Relaxed structures from a DFT study of Pb on Si's site at the 90° Shockley partial in Si (Fd-3m)

They can include metastable forms and reference structures, such as a clean host or a free molecule. Learned potentials proposed many of the starting structures, and made any amorphous part.

The defect in the dipole's cell (PbSi575, charge -2), relaxed in r2SCAN:
576
Lattice="18.8602 -18.9094 0.0129 21.0645 18.9094 -0.0214 0 0 15.3992" pbc="T T T"
Si 19.651 -16.149 0.016
Si 21.838 -15.346 0.019
Si 15.07 -12.991 0.011
Si 21.741 -12.988 0.013
Si 17.292 -12.2 0.016
Si 23.926 -12.158 0.012
Si 17.259 -9.835 0.012
Si 23.896 -9.816 0.008
Si 19.483 -9.05 0.01
Si 19.508 -6.691 0.01
Si 26.118 -6.694 0.001
Si 8.264 -5.874 0.008
Si 15.064 -5.894 0.004
Si 21.732 -5.9 0.007
Si 28.333 -5.929 0.023
Si 28.372 -3.582 0.032
Si 15.167 -3.533 0.004
Si 21.831 -3.542 0.007
Si 3.685 -2.756 0.019
Si 17.433 -2.756 0.004
Si 24.062 -2.75 -0.001
Si 17.747 -0.411 0.012
Si 1.088 0.396 0.027
Si 20.274 2.746 0.006
Si 7.351 2.794 0.001
Si 13.761 2.887 0.017
Si 29.269 3.436 0.015
Si 22.516 3.549 0.005
Si 15.972 3.596 0.007
Si 29.358 5.837 0.024
Si 16.029 5.932 0.01
Si 22.631 5.904 0.004
Si 18.24 6.704 0.003
Si 24.87 6.685 0.006
Si 11.647 9.061 -0.009
Si 18.257 9.051 0.005
Si 24.903 9.05 0.003
Si 13.854 9.822 0.026
Si 20.466 9.844 -0.002
Si 27.135 9.836 0.013
Si 20.428 12.199 -0.005
Si 27.111 12.211 0
Si 16.021 12.939 -0.009
Si 22.636 12.994 -0.006
Si 22.542 15.353 -0.009
Si 18.113 16.113 -0.014
Si 3.355 -0.396 0.079
Si 7.639 0.431 0.071
Si 13.826 12.155 0.059
Si 30.591 -2.851 0.162
Si 13.362 0.605 0.262
Si 31.13 -0.603 0.669
Si 11.149 0.615 1.255
Si 33.346 -0.587 1.661
Si 11.725 -3.426 1.805
Si 10.593 2.867 1.759
Si 16.331 -16.156 1.94
Si 18.53 -15.348 1.943
Si 18.421 -12.991 1.938
Si 25.029 -12.956 1.922
Si 13.917 -12.21 1.937
Si 20.629 -12.198 1.936
Si 13.908 -9.83 1.929
Si 20.59 -9.843 1.933
Si 27.187 -9.816 1.907
Si 29.407 -9.094 1.927
Si 9.428 -9.03 1.943
Si 16.14 -9.042 1.939
Si 22.798 -9.043 1.934
Si 29.397 -6.772 1.934
Si 16.167 -6.674 1.941
Si 22.816 -6.694 1.932
Si 9.436 -6.63 1.93
Si 18.408 -5.9 1.937
Si 25.03 -5.914 1.926
Si 11.685 -5.822 1.869
Si 25.105 -3.566 1.927
Si 4.84 -3.531 1.948
Si 18.511 -3.541 1.94
Si 33.746 -2.886 1.93
Si 14.056 -2.704 1.909
Si 20.754 -2.746 1.93
Si 27.549 -0.46 1.884
Si 21.043 -0.398 1.913
Si 23.305 0.397 1.864
Si 37.71 0.391 1.912
Si 16.986 2.749 1.937
Si 23.622 2.742 1.92
Si 4.087 2.764 1.933
Pb 32.679 3.354 1.915
Si 19.209 3.543 1.934
Si 25.905 3.498 1.916
Si 6.238 3.611 1.905
Si 12.729 3.724 1.922
Si 19.313 5.897 1.93
Si 25.991 5.872 1.922
Si 12.746 6.032 1.931
Si 32.714 6.005 1.919
Si 14.963 6.732 1.935
Si 21.535 6.697 1.928
Si 8.348 6.77 1.862
Si 28.27 9.035 1.938
Si 14.961 9.06 1.946
Si 21.567 9.056 1.927
Si 17.161 9.842 1.93
Si 23.79 9.848 1.926
Si 17.12 12.185 1.928
Si 23.763 12.212 1.923
Si 19.315 12.978 1.922
Si 25.986 13.012 1.926
Si 19.218 15.326 1.915
Si 21.401 16.14 1.915
Si 21.085 18.5 1.924
Si 31.592 -6.009 2.022
Si 27.319 -2.807 1.957
Si 7.064 -2.701 1.956
Si 14.545 -0.38 2.007
Si 4.486 0.416 2
Si 16.759 0.397 1.962
Si 30.13 2.576 2.035
Si 28.246 6.639 1.96
Si 31.571 -3.683 2.094
Si 6.799 -0.335 2.107
Si 29.733 0.277 2.32
Si 11.249 -0.343 3.462
Si 34.284 0.298 3.704
Si 9.482 3.685 3.693
Si 26.087 -9.067 3.839
Si 12.775 -9.021 3.849
Si 12.793 -6.627 3.825
Si 24.051 -2.756 3.85
Si 10.665 -2.647 3.753
Si 24.272 -0.404 3.828
Si 36.586 -0.439 3.792
Si 1.107 0.403 3.845
Si 26.485 0.371 3.785
Si 13.705 2.778 3.827
Si 22.527 3.543 3.847
Si 22.64 5.904 3.849
Si 9.458 6.009 3.764
Si 24.882 6.688 3.845
Si 24.919 9.062 3.846
Si 20.42 12.189 3.849
Si 27.153 12.256 3.847
Si 22.626 12.985 3.846
Si 22.524 15.341 3.841
Si 18.116 16.128 3.841
Si 19.657 -16.146 3.869
Si 21.842 -15.34 3.869
Si 15.062 -13.008 3.86
Si 21.736 -12.99 3.861
Si 17.287 -12.212 3.861
Si 23.929 -12.191 3.857
Si 10.538 -9.834 3.881
Si 17.259 -9.847 3.859
Si 23.886 -9.848 3.855
Si 19.482 -9.059 3.858
Si 19.509 -6.7 3.857
Si 26.082 -6.74 3.851
Si 28.299 -6.041 3.856
Si 15.05 -5.868 3.864
Si 21.731 -5.902 3.856
Si 8.325 -5.796 3.864
Si 28.313 -3.733 3.865
Si 34.816 -3.613 3.88
Si 15.126 -3.496 3.87
Si 21.828 -3.548 3.853
Si 8.318 -3.383 3.854
Si 3.66 -2.765 3.864
Si 17.413 -2.744 3.867
Si 3.341 -0.404 3.869
Si 17.732 -0.4 3.923
Si 13.447 0.421 3.899
Si 19.994 0.396 3.874
Si 20.285 2.744 3.856
Si 26.943 2.704 3.898
Si 7.307 2.896 3.856
Si 15.922 3.548 3.858
Si 36.259 3.533 3.86
Si 29.354 5.831 3.913
Si 16.008 5.9 3.859
Si 18.223 6.684 3.853
Si 31.592 6.687 3.878
Si 11.652 6.771 3.852
Si 18.247 9.034 3.851
Si 11.642 9.091 3.859
Si 13.862 9.813 3.878
Si 20.456 9.835 3.852
Si 27.155 9.865 3.856
Si 13.841 12.136 3.911
Si 16.02 12.953 3.861
Si 30.451 -2.877 4.03
Si 34.096 2.637 3.988
Si 29.257 3.43 4.013
Si 7.715 0.605 4.123
Si 29.882 -0.631 4.54
Si 9.92 0.607 5.122
Si 27.67 -0.614 5.53
Si 10.46 2.852 5.625
Si 11.716 -3.433 5.739
Si 33.407 -0.456 5.721
Si 37.708 0.393 5.708
Si 8.362 6.749 5.714
Si 21.111 18.507 5.745
Si 16.34 -16.153 5.802
Si 18.538 -15.353 5.803
Si 18.417 -12.995 5.79
Si 25.027 -12.942 5.795
Si 13.938 -12.206 5.785
Si 20.624 -12.204 5.788
Si 13.91 -9.831 5.771
Si 20.584 -9.849 5.786
Si 27.193 -9.827 5.76
Si 16.143 -9.05 5.782
Si 22.792 -9.055 5.78
Si 29.4 -9.068 5.795
Si 9.423 -9.02 5.801
Si 16.172 -6.685 5.779
Si 22.805 -6.709 5.782
Si 29.39 -6.746 5.803
Si 9.434 -6.629 5.792
Si 31.597 -6.01 5.845
Si 18.411 -5.908 5.781
Si 25.016 -5.939 5.776
Si 11.681 -5.827 5.764
Si 18.518 -3.552 5.781
Si 25.068 -3.603 5.78
Si 4.825 -3.548 5.78
Si 27.279 -2.897 5.771
Si 20.761 -2.751 5.781
Si 33.696 -2.813 5.79
Si 7.034 -2.704 5.77
Si 14.019 -2.697 5.819
Si 21.057 -0.406 5.794
Si 4.325 0.41 5.821
Si 16.599 0.405 5.846
Si 23.285 0.407 5.777
Si 16.975 2.743 5.785
Si 4.089 2.775 5.782
Si 23.589 2.753 5.789
Si 19.206 3.538 5.778
Si 25.845 3.536 5.796
Si 32.861 3.502 5.824
Si 6.246 3.633 5.799
Si 12.676 3.578 5.753
Si 12.714 5.925 5.762
Si 19.312 5.895 5.777
Si 25.977 5.898 5.782
Si 32.784 5.881 5.773
Si 14.928 6.69 5.784
Si 21.536 6.689 5.775
Si 28.23 6.672 5.81
Si 14.943 9.03 5.8
Si 21.567 9.048 5.774
Si 28.262 9.056 5.789
Si 17.152 9.812 5.776
Si 23.79 9.837 5.773
Si 17.123 12.154 5.772
Si 23.758 12.201 5.768
Si 19.31 12.98 5.773
Si 25.978 12.997 5.77
Si 19.221 15.335 5.77
Si 21.407 16.144 5.767
Si 31.567 -3.689 5.901
Si 6.535 -0.37 5.882
Si 14.28 -0.339 5.946
Si 30.63 2.673 5.886
Si 31.221 0.363 6.168
Si 9.825 -0.369 7.309
Si 26.757 0.336 7.543
Si 10.417 -2.677 7.596
Si 24.438 -0.409 7.642
Si 34.512 0.367 7.6
Si 9.48 3.676 7.585
Si 9.45 5.999 7.64
Si 19.663 -16.148 7.725
Si 21.847 -15.344 7.722
Si 15.071 -12.999 7.715
Si 21.743 -12.987 7.713
Si 17.292 -12.203 7.716
Si 23.927 -12.157 7.712
Si 10.548 -9.861 7.716
Si 17.256 -9.839 7.712
Si 23.897 -9.815 7.708
Si 12.78 -9.051 7.698
Si 19.481 -9.052 7.711
Si 26.105 -9.034 7.686
Si 12.811 -6.669 7.675
Si 19.508 -6.693 7.711
Si 26.118 -6.694 7.701
Si 8.262 -5.87 7.714
Si 15.062 -5.899 7.705
Si 21.732 -5.899 7.708
Si 28.333 -5.93 7.724
Si 28.37 -3.584 7.732
Si 34.806 -3.644 7.688
Si 8.192 -3.499 7.7
Si 15.165 -3.536 7.705
Si 21.833 -3.542 7.709
Si 3.685 -2.756 7.72
Si 17.431 -2.758 7.705
Si 24.065 -2.748 7.702
Si 17.745 -0.413 7.714
Si 36.724 -0.413 7.661
Si 1.091 0.396 7.73
Si 19.974 0.4 7.696
Si 20.27 2.746 7.71
Si 27.019 2.696 7.666
Si 34.013 2.704 7.736
Si 7.354 2.794 7.699
Si 13.759 2.888 7.716
Si 29.327 3.433 7.744
Si 22.51 3.549 7.712
Si 36.228 3.546 7.705
Si 15.97 3.597 7.706
Si 29.364 5.831 7.72
Si 16.029 5.933 7.709
Si 22.631 5.905 7.705
Si 31.607 6.647 7.696
Si 11.656 6.737 7.682
Si 18.24 6.704 7.703
Si 24.871 6.686 7.709
Si 11.647 9.06 7.691
Si 18.257 9.05 7.704
Si 24.902 9.051 7.704
Si 13.854 9.82 7.726
Si 20.465 9.845 7.699
Si 27.135 9.835 7.715
Si 20.428 12.2 7.697
Si 27.111 12.21 7.701
Si 16.023 12.932 7.69
Si 22.636 12.995 7.695
Si 22.541 15.353 7.693
Si 18.102 16.13 7.688
Si 3.357 -0.397 7.781
Si 7.64 0.432 7.77
Si 13.826 12.153 7.759
Si 30.587 -2.857 7.86
Si 13.361 0.605 7.962
Si 31.126 -0.611 8.36
Si 11.148 0.615 8.955
Si 33.334 -0.611 9.357
Si 11.724 -3.427 9.505
Si 10.592 2.867 9.458
Si 16.331 -16.147 9.64
Si 18.533 -15.345 9.643
Si 18.425 -12.988 9.637
Si 25.031 -12.955 9.622
Si 13.894 -12.255 9.637
Si 20.632 -12.195 9.636
Si 13.889 -9.863 9.629
Si 20.593 -9.84 9.632
Si 27.188 -9.817 9.607
Si 16.126 -9.063 9.638
Si 29.407 -9.095 9.626
Si 9.431 -9.037 9.642
Si 22.801 -9.038 9.634
Si 29.396 -6.775 9.634
Si 16.16 -6.69 9.64
Si 22.822 -6.688 9.632
Si 9.438 -6.635 9.63
Si 18.402 -5.908 9.636
Si 25.038 -5.904 9.626
Si 11.685 -5.824 9.569
Si 25.121 -3.552 9.627
Si 4.841 -3.531 9.648
Si 18.508 -3.547 9.64
Si 33.741 -2.902 9.628
Si 14.055 -2.705 9.608
Si 20.751 -2.749 9.63
Si 21.043 -0.401 9.613
Si 27.596 -0.424 9.587
Si 23.305 0.397 9.564
Si 37.71 0.4 9.613
Si 16.981 2.749 9.637
Si 23.627 2.741 9.619
Si 4.097 2.765 9.632
Si 32.726 3.388 9.627
Si 19.202 3.545 9.634
Si 25.915 3.497 9.615
Si 6.245 3.612 9.604
Si 12.728 3.725 9.621
Si 32.718 5.803 9.619
Si 19.312 5.898 9.629
Si 25.996 5.871 9.621
Si 12.746 6.032 9.63
Si 14.963 6.732 9.635
Si 21.534 6.698 9.628
Si 8.349 6.77 9.562
Si 28.272 9.03 9.637
Si 14.96 9.06 9.646
Si 21.566 9.056 9.626
Si 17.161 9.839 9.629
Si 23.788 9.85 9.625
Si 17.121 12.181 9.627
Si 23.762 12.213 9.623
Si 19.312 12.985 9.622
Si 25.985 13.012 9.626
Si 19.211 15.336 9.614
Si 21.398 16.142 9.615
Si 21.084 18.502 9.624
Si 31.59 -6.013 9.722
Si 27.339 -2.782 9.658
Si 7.063 -2.697 9.655
Si 14.543 -0.381 9.707
Si 4.49 0.417 9.699
Si 16.756 0.397 9.661
Si 30.377 2.646 9.732
Si 28.253 6.633 9.66
Si 31.565 -3.688 9.793
Si 6.801 -0.333 9.806
Si 29.796 0.34 10.022
Si 11.249 -0.343 11.162
Si 34.247 0.331 11.372
Si 9.483 3.685 11.394
Si 26.088 -9.065 11.539
Si 12.773 -9.029 11.545
Si 12.791 -6.633 11.523
Si 24.055 -2.754 11.548
Si 10.665 -2.646 11.451
Si 24.281 -0.402 11.523
Si 36.565 -0.419 11.483
Si 1.112 0.404 11.542
Si 26.495 0.377 11.477
Si 33.983 2.702 11.502
Si 13.703 2.778 11.528
Si 22.522 3.544 11.539
Si 36.214 3.529 11.533
Si 22.64 5.904 11.546
Si 9.458 6.009 11.464
Si 24.882 6.689 11.542
Si 24.918 9.063 11.544
Si 20.42 12.19 11.546
Si 27.153 12.255 11.545
Si 22.626 12.985 11.545
Si 22.524 15.341 11.538
Si 18.106 16.142 11.538
Si 19.671 -16.145 11.559
Si 21.852 -15.338 11.564
Si 15.064 -13.014 11.555
Si 21.739 -12.988 11.561
Si 17.287 -12.215 11.559
Si 23.931 -12.189 11.556
Si 10.547 -9.866 11.562
Si 17.257 -9.85 11.558
Si 23.889 -9.846 11.554
Si 19.481 -9.06 11.557
Si 19.509 -6.701 11.556
Si 26.084 -6.737 11.55
Si 28.301 -6.037 11.554
Si 15.047 -5.873 11.562
Si 21.731 -5.901 11.555
Si 8.323 -5.792 11.558
Si 28.317 -3.729 11.564
Si 34.815 -3.622 11.575
Si 15.125 -3.499 11.569
Si 21.831 -3.548 11.551
Si 8.317 -3.381 11.551
Si 3.66 -2.765 11.562
Si 17.41 -2.746 11.565
Si 3.344 -0.404 11.567
Si 17.73 -0.402 11.621
Si 13.446 0.421 11.598
Si 19.991 0.395 11.571
Si 20.281 2.744 11.551
Si 26.983 2.702 11.576
Si 7.31 2.896 11.557
Si 15.92 3.548 11.558
Si 29.36 5.825 11.616
Si 16.007 5.9 11.559
Si 31.607 6.639 11.555
Si 18.223 6.684 11.553
Si 11.652 6.77 11.552
Si 18.247 9.034 11.552
Si 11.642 9.09 11.559
Si 13.861 9.812 11.578
Si 20.455 9.835 11.551
Si 27.154 9.864 11.552
Si 13.84 12.135 11.611
Si 16.021 12.947 11.56
Si 30.453 -2.87 11.729
Si 29.319 3.426 11.682
Si 7.716 0.606 11.823
Si 29.894 -0.617 12.234
Si 9.921 0.607 12.823
Si 27.677 -0.609 13.223
Si 10.46 2.851 13.327
Si 11.716 -3.433 13.436
Si 33.402 -0.461 13.395
Si 37.708 0.392 13.398
Si 32.862 3.504 13.443
Si 8.362 6.75 13.414
Si 21.112 18.507 13.437
Si 16.341 -16.153 13.467
Si 18.539 -15.353 13.478
Si 18.417 -12.995 13.487
Si 25.027 -12.942 13.495
Si 13.939 -12.205 13.479
Si 20.625 -12.203 13.487
Si 13.91 -9.83 13.469
Si 20.585 -9.848 13.485
Si 27.193 -9.827 13.459
Si 22.792 -9.054 13.479
Si 29.4 -9.068 13.494
Si 9.422 -9.02 13.475
Si 16.143 -9.05 13.48
Si 16.172 -6.685 13.477
Si 22.806 -6.708 13.481
Si 29.389 -6.746 13.502
Si 9.433 -6.629 13.477
Si 31.595 -6.008 13.545
Si 18.412 -5.908 13.479
Si 25.017 -5.937 13.475
Si 11.68 -5.827 13.459
Si 18.518 -3.552 13.478
Si 25.071 -3.601 13.478
Si 4.825 -3.548 13.478
Si 27.283 -2.893 13.469
Si 20.761 -2.75 13.477
Si 33.694 -2.817 13.476
Si 7.034 -2.704 13.469
Si 14.019 -2.697 13.517
Si 21.057 -0.405 13.489
Si 4.326 0.41 13.52
Si 16.599 0.405 13.544
Si 23.285 0.407 13.468
Si 16.975 2.743 13.484
Si 4.089 2.775 13.481
Si 23.59 2.753 13.472
Si 19.206 3.538 13.476
Si 25.847 3.536 13.464
Si 6.246 3.633 13.5
Si 12.676 3.578 13.455
Si 12.714 5.924 13.462
Si 19.312 5.895 13.476
Si 25.977 5.898 13.477
Si 32.785 5.883 13.474
Si 14.928 6.69 13.485
Si 21.537 6.689 13.473
Si 28.229 6.672 13.508
Si 14.943 9.03 13.5
Si 21.567 9.048 13.472
Si 28.262 9.056 13.484
Si 17.152 9.812 13.477
Si 23.79 9.837 13.471
Si 17.123 12.154 13.474
Si 23.758 12.201 13.467
Si 19.311 12.979 13.468
Si 25.978 12.997 13.468
Si 19.221 15.334 13.46
Si 21.407 16.144 13.464
Si 31.565 -3.687 13.6
Si 6.535 -0.37 13.582
Si 14.28 -0.339 13.644
Si 30.633 2.674 13.592
Si 31.225 0.365 13.877
Si 9.824 -0.37 15.01
Si 26.747 0.333 15.235
Si 34.134 2.64 15.242
Si 10.417 -2.678 15.295
Si 24.431 -0.41 15.336
Si 34.542 0.315 15.263
Si 26.981 2.697 15.345
Si 9.478 3.676 15.286
Si 9.449 5.999 15.34
Si 10.537 -9.828 15.396
Si 12.781 -9.043 15.394
Si 26.105 -9.034 15.385
Si 12.813 -6.663 15.372
Si 34.806 -3.635 15.385
Si 8.193 -3.502 15.397
Si 36.748 -0.438 15.352
Si 19.976 0.401 15.393
Si 36.28 3.553 15.376
Si 11.656 6.738 15.382
Si 31.591 6.697 15.373
